Relaxed structures: PtTeS on WSeS

In the stack, the two sheets are strained by up to about 3% to share a cell.

The stack (Pt3S7Se4Te3W4), relaxed in r2SCAN+rVV10:
21
Lattice="6.4904 0 0 -3.2452 5.6209 0 0 0 23.2051" pbc="T T F"
Se 0 1.874 7.001
Se 3.245 1.874 7.003
Se -1.623 4.684 7.002
Se 1.623 4.684 7.002
W 0 0 8.701
W 3.244 0 8.701
W -1.622 2.81 8.701
W 1.623 2.811 8.701
S 0.004 1.873 10.224
S 3.246 1.874 10.233
S -1.623 4.682 10.23
S 1.619 4.687 10.228
S 2.476 0.173 13.547
S 2.477 3.913 13.549
S -0.778 2.045 13.552
Pt 0.31 0.169 14.757
Pt 3.555 2.043 14.762
Pt 0.309 3.917 14.758
Te 4.638 0.169 16.21
Te 1.391 2.044 16.21
Te -1.853 3.918 16.209
